Relaxed structures from a DFT study of these cases:
- bulk wurtzite GaN; stress-free
- bulk AlB2-type TiB2; stress-free
- a shorted capacitor of wurtzite GaN (0001) between B-ended TiB2(0001) electrodes; 8 cation planes thick, AlB2-type TiB2 strained to fit the film, abrupt single-domain model

They can include metastable forms, forms that only their symmetry keeps from distorting, and reference structures, such as a clean host or a free molecule. Many lattices were held, and may come from another functional. Learned potentials proposed many of the starting structures, and made any amorphous part.

A periodic stack of film and electrode (8 B, 8 Ga, 8 N and 3 Ti atoms), relaxed in r2SCAN+rVV10 with its third lattice vector free:
27
Lattice="3.1813 0 0 -1.5906 2.7551 0 -0.0372 -0.0068 32.1283" pbc="T T T"
N 1.587 2.745 1.928
Ga 1.587 0.907 2.584
N 1.585 0.911 4.52
Ga 1.585 2.747 5.177
N 1.584 2.75 7.112
Ga 1.583 0.913 7.766
N 1.582 0.914 9.704
Ga -1.599 2.75 10.362
N -0.011 -0.003 12.299
Ga 1.58 0.916 12.956
N 1.582 0.916 14.895
Ga -0.009 -0.002 15.554
N -0.002 -0.002 17.489
Ga 1.591 0.917 18.17
B 1.557 0.915 20.363
B -0.04 1.832 20.412
Ti 3.145 -0.005 21.91
B 1.555 0.915 23.474
B -0.035 1.83 23.472
Ti 1.556 2.748 25.042
B 1.554 0.913 26.601
B -0.036 1.831 26.614
Ti 3.142 -0.005 28.24
B 1.552 0.915 29.419
B -0.035 1.834 29.882
N -0.043 1.826 31.461
Ga 1.549 2.745 32.12
